Relaxed structures: P4/mmm TlAlF4(001) on P4/mbm RbAlF4(001)

2 cells of TlAlF4(001) on 1 of RbAlF4(001), with [1-10] along [100]; the film is strained by −1.0% and −1.0% in the plane and +0.9% along its normal. The learned potential PET-MAD placed the film on the substrate, for up to three pairs of terminations. DFT then relaxed up to 6 Å on each side of the interface, with the rest of the substrate held and the rest of the film rigid, and the same atoms of each slab alone.

The interface (12 Al, 48 F, 6 Rb and 6 Tl atoms), relaxed in r2SCAN+rVV10:
72
Lattice="5.0745 0 0 0 5.0745 0 0 0 50.4" pbc="T T F"
Rb 5.069 2.533 6.878
F 2.532 2.54 7.677
F 5.064 5.07 7.676
F 1.499 1.03 9.445
F 4.051 1.52 9.441
Al 2.531 2.537 9.446
F 1.009 3.552 9.444
Al 5.068 5.074 9.445
F 3.562 4.043 9.455
F 5.071 0.003 11.207
F 2.53 2.534 11.208
Rb 2.537 0 12.594
Rb 0 2.537 12.594
F 0 0 13.948
F 2.537 2.537 13.948
Al 0 0 15.711
F 1.515 1.022 15.711
F 4.053 1.515 15.711
Al 2.537 2.537 15.711
F 1.022 3.559 15.711
F 3.559 4.053 15.711
F 0 0 17.473
F 2.537 2.537 17.473
Rb 2.537 0 18.827
Rb 0 2.537 18.827
F 2.491 2.628 20.206
F 0.039 4.972 20.205
F 4.08 1.526 21.825
F 1.546 1.015 21.914
Al 0.019 0.008 21.964
Al 2.56 2.537 21.964
F 3.574 4.063 22.026
F 1.046 3.566 22.108
F 5.061 0.14 23.723
F 2.635 2.428 23.722
Rb 2.527 4.975 25.012
Tl 0.007 2.485 25.148
F 5.039 0.139 26.448
F 2.619 2.359 26.447
F 1.56 4.038 28.021
F 4.101 3.553 28.118
Al 2.589 2.526 28.203
Al 0.051 5.067 28.204
F 1.076 1.505 28.288
F 3.615 1.015 28.384
F 2.566 2.686 29.962
F 0.133 4.928 29.963
Tl 0.081 2.534 31.355
Tl 2.618 5.071 31.355
F 2.615 2.534 32.731
F 0.078 5.071 32.731
F 1.347 1.266 34.513
F 3.884 1.266 34.513
Al 2.616 2.535 34.511
F 1.347 3.803 34.513
F 3.884 3.804 34.513
Al 0.079 5.072 34.511
F 2.615 2.534 36.291
F 0.078 5.071 36.291
Tl 0.081 2.534 37.673
Tl 2.618 5.071 37.673
F 2.632 2.559 39.054
F 0.067 5.048 39.054
Al 0.075 0.003 40.825
F 3.626 1.015 40.819
F 1.104 1.51 40.773
Al 2.612 2.538 40.824
F 4.118 3.571 40.842
F 1.597 4.062 40.832
F 0.088 0.033 42.592
F 2.587 2.52 42.593
Tl 2.61 0.003 43.522

The strained slab of P4/mmm TlAlF4(001) alone (6 Al, 24 F and 6 Tl atoms), relaxed in r2SCAN+rVV10:
36
Lattice="5.0745 0 0 0 5.0745 0 0 0 32" pbc="T T F"
Tl 0.068 2.515 7.033
F 2.615 2.606 7.927
F 0.034 5.017 7.927
F 1.572 1.035 9.64
Al 0.067 0 9.69
F 4.132 1.529 9.652
Al 2.604 2.54 9.69
F 1.078 3.55 9.723
F 3.633 4.048 9.779
F 0.098 0.057 11.459
F 2.599 2.475 11.458
Tl 0.081 2.534 12.841
Tl 2.618 5.071 12.841
F 2.615 2.534 14.217
F 0.078 5.071 14.217
F 1.347 1.266 15.999
F 3.884 1.266 15.999
Al 2.616 2.535 15.997
F 1.347 3.803 15.999
F 3.884 3.804 15.999
Al 0.079 5.072 15.997
F 2.615 2.534 17.777
F 0.078 5.071 17.777
Tl 0.081 2.534 19.159
Tl 2.618 5.071 19.159
F 2.632 2.559 20.54
F 0.067 5.048 20.541
Al 0.075 0.003 22.311
F 3.626 1.015 22.305
F 1.104 1.51 22.259
Al 2.612 2.538 22.31
F 4.118 3.571 22.328
F 1.597 4.062 22.318
F 0.088 0.033 24.078
F 2.587 2.52 24.079
Tl 2.61 0.003 25.008
